Relaxed structures: Fm-3m GdSb(100) on P63/mmc Ti(0001)

6 cells of GdSb(100) on 15 of Ti(0001), with [01-1] along [11-20]; the film is strained by −0.2% and −4.0% in the plane and +0.7% along its normal. The learned potential PET-MAD placed the film on the substrate, for up to three pairs of terminations. DFT then relaxed up to 6 Å on each side of the interface, with the rest of the substrate held and the rest of the film rigid, and the same atoms of each slab alone.

The interface (24 Gd, 24 Sb and 75 Ti atoms), relaxed in r2SCAN+rVV10:
123
Lattice="-8.79 0 0 4.395 -12.6873 0 0 0 34.56" pbc="T T F"
Ti -2.939 -11.84 6.691
Ti -0.009 -11.84 6.691
Ti 2.921 -11.84 6.691
Ti -4.404 -9.303 6.691
Ti -1.474 -9.303 6.691
Ti 1.456 -9.303 6.691
Ti -5.869 -6.765 6.691
Ti -2.939 -6.765 6.691
Ti -0.009 -6.765 6.691
Ti -4.404 -4.228 6.691
Ti -1.474 -4.228 6.691
Ti 1.456 -4.228 6.691
Ti -5.869 -1.69 6.691
Ti -2.939 -1.69 6.691
Ti -0.009 -1.69 6.691
Ti -4.395 -10.997 8.862
Ti -1.465 -10.997 8.862
Ti 1.465 -10.997 8.862
Ti -2.93 -8.459 8.862
Ti 0 -8.459 8.862
Ti 2.93 -8.459 8.862
Ti -4.395 -5.922 8.862
Ti -1.465 -5.922 8.862
Ti 1.465 -5.922 8.862
Ti -5.86 -3.384 8.862
Ti -2.93 -3.384 8.862
Ti 0 -3.384 8.862
Ti -7.325 -0.847 8.862
Ti -4.395 -0.847 8.862
Ti -1.465 -0.847 8.862
Ti -2.93 -11.841 11.222
Ti 0 -11.841 11.222
Ti 2.93 -11.841 11.222
Ti -4.395 -9.304 11.222
Ti -1.465 -9.304 11.222
Ti 1.465 -9.304 11.222
Ti -5.86 -6.766 11.222
Ti -2.93 -6.766 11.222
Ti 0 -6.766 11.222
Ti -4.395 -4.229 11.222
Ti -1.465 -4.229 11.222
Ti 1.465 -4.229 11.222
Ti -5.86 -1.692 11.222
Ti -2.93 -1.692 11.222
Ti 0 -1.692 11.222
Ti -4.396 -11.069 13.364
Ti -2.831 -8.401 13.484
Ti 2.834 -8.395 13.482
Ti -4.398 -5.875 13.532
Ti 0.001 -3.404 13.499
Ti -7.327 -0.879 13.527
Ti -1.461 -0.878 13.526
Ti -1.507 -10.969 13.622
Ti 1.509 -10.961 13.616
Ti -1.417 -5.955 13.559
Ti 1.429 -5.957 13.562
Ti -2.914 -3.358 13.616
Ti -5.857 -3.34 13.628
Ti -4.395 -0.777 13.571
Ti 0 -8.535 13.679
Ti -4.395 -9.299 15.342
Ti -3.092 -11.841 15.689
Ti 3.078 -11.842 15.693
Ti -0.004 -1.822 15.691
Ti -5.762 -6.688 15.761
Ti -3.023 -6.686 15.754
Ti -1.419 -4.338 15.758
Ti 1.428 -4.328 15.753
Ti -4.391 -4.067 15.831
Ti -5.824 -1.49 15.822
Ti -2.971 -1.512 15.807
Ti 0.011 -11.669 15.926
Ti 0.005 -6.874 15.931
Ti -1.611 -9.311 15.956
Ti 1.616 -9.302 15.955
Sb -2.026 -11.506 18.211
Sb 2.053 -11.492 18.23
Sb -6.547 -3.036 18.183
Sb -2.215 -3.035 18.18
Gd -4.384 -9.401 18.261
Sb -2.047 -7.309 18.269
Sb 2.069 -7.313 18.279
Gd -4.384 -5.298 18.643
Gd 0.012 -0.832 18.59
Gd 0.014 -5.058 18.718
Gd 0.007 -9.384 18.839
Gd -4.376 -1.021 18.767
Sb -4.382 -9.392 21.479
Gd -2.2 -11.5 21.582
Gd 2.225 -11.501 21.579
Gd -2.201 -7.275 21.579
Gd 2.225 -7.277 21.578
Gd -6.581 -3.046 21.562
Gd -2.184 -3.047 21.56
Sb 0.014 -0.919 21.624
Sb -4.384 -5.168 21.659
Sb 0.013 -5.16 21.695
Sb -4.383 -0.927 21.719
Sb 0.012 -9.391 21.753
Sb -2.185 -11.502 24.686
Sb 2.21 -11.502 24.686
Sb -2.185 -7.273 24.686
Sb 2.21 -7.273 24.686
Sb -6.58 -3.043 24.686
Sb -2.185 -3.043 24.686
Gd -4.381 -9.387 24.767
Gd 0.014 -9.387 24.767
Gd -4.381 -5.158 24.767
Gd 0.014 -5.158 24.767
Gd -4.381 -0.929 24.767
Gd 0.014 -0.929 24.767
Gd -2.19 -11.499 27.683
Gd 2.205 -11.499 27.683
Gd -2.19 -7.27 27.683
Gd 2.205 -7.27 27.683
Gd -6.585 -3.041 27.683
Gd -2.19 -3.041 27.683
Sb -4.387 -9.386 27.955
Sb 0.008 -9.386 27.955
Sb -4.387 -5.157 27.955
Sb 0.008 -5.157 27.955
Sb -4.387 -0.927 27.955
Sb 0.008 -0.927 27.955

The strained slab of Fm-3m GdSb(100) alone (24 Gd and 24 Sb atoms), relaxed in r2SCAN+rVV10:
48
Lattice="-8.79 0 0 4.395 -12.6873 0 0 0 23.04" pbc="T T F"
Sb -2.176 -11.46 6.705
Sb 2.219 -11.46 6.705
Sb -2.176 -7.231 6.705
Sb 2.219 -7.231 6.705
Sb -6.571 -3.002 6.705
Sb -2.176 -3.002 6.705
Gd -4.374 -9.345 6.949
Gd 0.021 -9.345 6.949
Gd -4.374 -5.116 6.949
Gd 0.021 -5.116 6.949
Gd -4.374 -0.887 6.949
Gd 0.021 -0.887 6.949
Gd -2.176 -11.46 9.899
Gd 2.219 -11.46 9.899
Gd -2.176 -7.231 9.899
Gd 2.219 -7.231 9.899
Gd -6.571 -3.002 9.899
Gd -2.176 -3.002 9.899
Sb -4.374 -9.345 9.99
Sb 0.021 -9.345 9.99
Sb -4.374 -5.116 9.99
Sb 0.021 -5.116 9.99
Sb -4.374 -0.887 9.99
Sb 0.021 -0.887 9.99
Sb -2.176 -11.46 13.025
Sb 2.219 -11.46 13.025
Sb -2.176 -7.231 13.025
Sb 2.219 -7.231 13.025
Sb -6.571 -3.002 13.025
Sb -2.176 -3.002 13.025
Gd -4.372 -9.346 13.106
Gd 0.023 -9.346 13.106
Gd -4.372 -5.117 13.106
Gd 0.023 -5.117 13.106
Gd -4.372 -0.888 13.106
Gd 0.023 -0.888 13.106
Gd -2.181 -11.458 16.023
Gd 2.214 -11.458 16.023
Gd -2.181 -7.229 16.023
Gd 2.214 -7.229 16.023
Gd -6.576 -3 16.023
Gd -2.181 -3 16.023
Sb -4.378 -9.344 16.294
Sb 0.017 -9.344 16.294
Sb -4.378 -5.115 16.294
Sb 0.017 -5.115 16.294
Sb -4.378 -0.886 16.294
Sb 0.017 -0.886 16.294
